Relaxed crystal structures

NiMnO(AsO4) (C2/c), relaxed in r2SCAN:
{"group": "C2/c", "cell": {"a": 8.061, "b": 7.641, "c": 7.053, "beta": 120.27}, "sites": [["Mn", "4a", 0, 0, 0], ["Ni", "4c", 0.25, 0.25, 0], ["As", "4e", 0, 0.3778, 0.25], ["O", "4e", 0, 0.896, 0.25], ["O", "8f", 0.056, 0.2421, 0.1007], ["O", "8f", 0.3044, 1, 0.1032]]}

MnWO4 (I41md), relaxed in PBEsol:
{"group": "I4_1md", "cell": {"a": 6.553, "c": 6.162}, "sites": [["Mn", "4a", 0, 0, 0], ["W", "4a", 0, 0, 0.5195], ["O", "8b", 0, 0.2988, 0.982], ["O", "8b", 0, 0.2997, 0.5235]]}

NiMnTeO6 (P42nm), relaxed in r2SCAN:
{"group": "P4_2nm", "cell": {"a": 4.537, "c": 8.927}, "sites": [["Ni", "2a", 0, 0, 0], ["Mn", "2a", 0, 0, 0.3307], ["Te", "2a", 0, 0, 0.6672], ["O", "4c", 0.3117, 0.3117, 0.9969], ["O", "4c", 0.2993, 0.2993, 0.3282], ["O", "4c", 0.3021, 0.3021, 0.6724]]}

Mn2GeO4 (I-42d), relaxed in PBEsol:
{"group": "I-42d", "cell": {"a": 7.199, "c": 6.898}, "sites": [["Mn", "8d", 0.1403, 0.25, 0.125], ["Ge", "4b", 0, 0, 0.5], ["O", "16e", 0.2965, 0.4802, 0.1426]]}

MnTeO3 (Pnma), relaxed in PBEsol:
{"group": "Pnma", "cell": {"a": 6.072, "b": 7.538, "c": 5.424}, "sites": [["Mn", "4b", 0, 0, 0.5], ["Te", "4c", -0.0179, 0.25, 0.9868], ["O", "4c", 0.0563, 0.25, 0.3326], ["O", "8d", 0.18, 0.0658, 0.8635]]}
